Relaxed crystal structures

Ni4Co4RhS8 (F-43m), relaxed in r2SCAN:
{"group": "F-43m", "cell": {"a": 9.968}, "sites": [["Rh", "4b", 0.5, 0.5, 0.5], ["Co", "16e", 0.1245, 0.1245, 0.1245], ["Ni", "16e", 0.8729, 0.8729, 0.8729], ["S", "4c", 0.25, 0.25, 0.25], ["S", "4d", 0.75, 0.75, 0.75], ["S", "24f", 0.2574, 0, 0]]}

KNiCoSe2 (I-4m2), relaxed in PBEsol:
{"group": "I-4m2", "cell": {"a": 3.803, "c": 13.395}, "sites": [["K", "2a", 0, 0, 0], ["Co", "2c", 0, 0.5, 0.25], ["Ni", "2d", 0, 0.5, 0.75], ["Se", "4e", 0, 0, 0.3529]]}

ScCoNiSn (F-43m), relaxed in PBEsol:
{"group": "F-43m", "cell": {"a": 6.146}, "sites": [["Sn", "4a", 0, 0, 0], ["Sc", "4b", 0.5, 0.5, 0.5], ["Co", "4c", 0.25, 0.25, 0.25], ["Ni", "4d", 0.75, 0.75, 0.75]]}

NiCoSeS3 (P21), relaxed in r2SCAN:
{"group": "P2_1", "cell": {"a": 5.659, "b": 5.715, "c": 5.732, "beta": 89.8}, "sites": [["Co", "2a", 0.0005, 0, 0.7612], ["Ni", "2a", 0.4912, -0.0093, 0.2473], ["S", "2a", 0.3856, 0.3911, 0.146], ["S", "2a", 0.6125, 0.5969, 0.3484], ["Se", "2a", 0.1079, 0.6119, 0.6339], ["S", "2a", 0.8945, 0.3789, 0.8668]]}

Ni2Co2SeS7 (P1), relaxed in r2SCAN:
{"group": "P1", "cell": {"a": 5.607, "b": 5.673, "c": 5.69, "alpha": 90.3, "beta": 89.65, "gamma": 89.82}, "sites": [["Co", "1a", 0, 0, 0.005], ["Co", "1a", -0.0008, 0.4887, 0.4935], ["Ni", "1a", 0.5018, -0.0087, 0.5016], ["Ni", "1a", 0.5106, 0.4886, 0.004], ["S", "1a", 0.3877, 0.3879, 0.3974], ["S", "1a", 0.6163, 0.5927, 0.6026], ["S", "1a", 0.6171, 0.889, 0.1041], ["S", "1a", 0.3888, 0.0958, 0.9012], ["Se", "1a", 0.109, 0.6083, 0.8849], ["S", "1a", 0.8952, 0.375, 0.118], ["S", "1a", 0.8998, 0.1033, 0.6098], ["S", "1a", 0.1023, 0.8825, 0.3921]]}

Ca2NiCoN2 (Pmmm), relaxed in PBEsol:
{"group": "Pmmm", "cell": {"a": 3.491, "b": 3.505, "c": 7.013}, "sites": [["Co", "1a", 0, 0, 0], ["N", "1b", 0.5, 0, 0], ["Ni", "1c", 0, 0, 0.5], ["N", "1g", 0, 0.5, 0.5], ["Ca", "2t", 0.5, 0.5, 0.2502]]}

NaCa3Ni2Co2N4 (Cmm2), relaxed in PBEsol:
{"group": "Cmm2", "cell": {"a": 6.967, "b": 6.936, "c": 7.091}, "sites": [["Na", "2a", 0, 0, 0.25], ["Ca", "2b", 0, 0.5, 0.2492], ["Ca", "2a", 0, 0, 0.7498], ["Ca", "2b", 0, 0.5, 0.7506], ["Co", "4c", 0.25, 0.25, -0.0031], ["N", "4e", 0, 0.2518, 0.997], ["Ni", "4c", 0.25, 0.25, 0.5032], ["N", "4d", 0.2526, 0, 0.5025]]}

Ca3LaNi2Co2N4 (Cmm2), relaxed in PBEsol:
{"group": "Cmm2", "cell": {"a": 6.987, "b": 7.082, "c": 7.129}, "sites": [["La", "2a", 0, 0, 0.25], ["Ca", "2b", 0, 0.5, 0.2514], ["Ca", "2a", 0, 0, 0.7539], ["Ca", "2b", 0, 0.5, 0.7528], ["Co", "4c", 0.25, 0.25, -0.0007], ["N", "4e", 0, 0.2545, -0.0026], ["Ni", "4c", 0.25, 0.25, 0.5079], ["N", "4d", 0.252, 0, 0.5067]]}

Ca7LaNi4Co4N8 (Pmm2), relaxed in r2SCAN:
{"group": "Pmm2", "cell": {"a": 7.134, "b": 7.177, "c": 7.069}, "sites": [["La", "1a", 0, 0, 0.2547], ["Ca", "1b", 0, 0.5, 0.254], ["Ca", "1c", 0.5, 0, 0.2564], ["Ca", "1d", 0.5, 0.5, 0.2551], ["Ca", "1a", 0, 0, 0.7474], ["Ca", "1b", 0, 0.5, 0.7411], ["Ca", "1c", 0.5, 0, 0.7499], ["Ca", "1d", 0.5, 0.5, 0.7483], ["Co", "4i", 0.2508, 0.2536, 0.9978], ["N", "2g", 0, 0.2543, 0.9971], ["N", "2h", 0.5, 0.2516, 0.9993], ["Ni", "4i", 0.2525, 0.2517, 0.503], ["N", "2e", 0.2523, 0, 0.5045], ["N", "2f", 0.2513, 0.5, 0.5011]]}

Ni2Co2SeS7 (Pm), relaxed in r2SCAN:
{"group": "Pm", "cell": {"a": 4.625, "b": 7.083, "c": 5.653, "beta": 90.07}, "sites": [["Ni", "1a", 0, 0, 0], ["Ni", "1b", 0.0075, 0.5, 0.9913], ["Co", "2c", 0.5118, 0.2564, 0.4884], ["Se", "1a", 0.1989, 0, 0.6027], ["S", "1a", 0.8053, 0, 0.379], ["S", "1b", 0.1953, 0.5, 0.5973], ["S", "1b", 0.8231, 0.5, 0.3848], ["S", "2c", 0.3289, 0.2525, 0.1074], ["S", "2c", 0.6836, 0.2516, 0.8762]]}
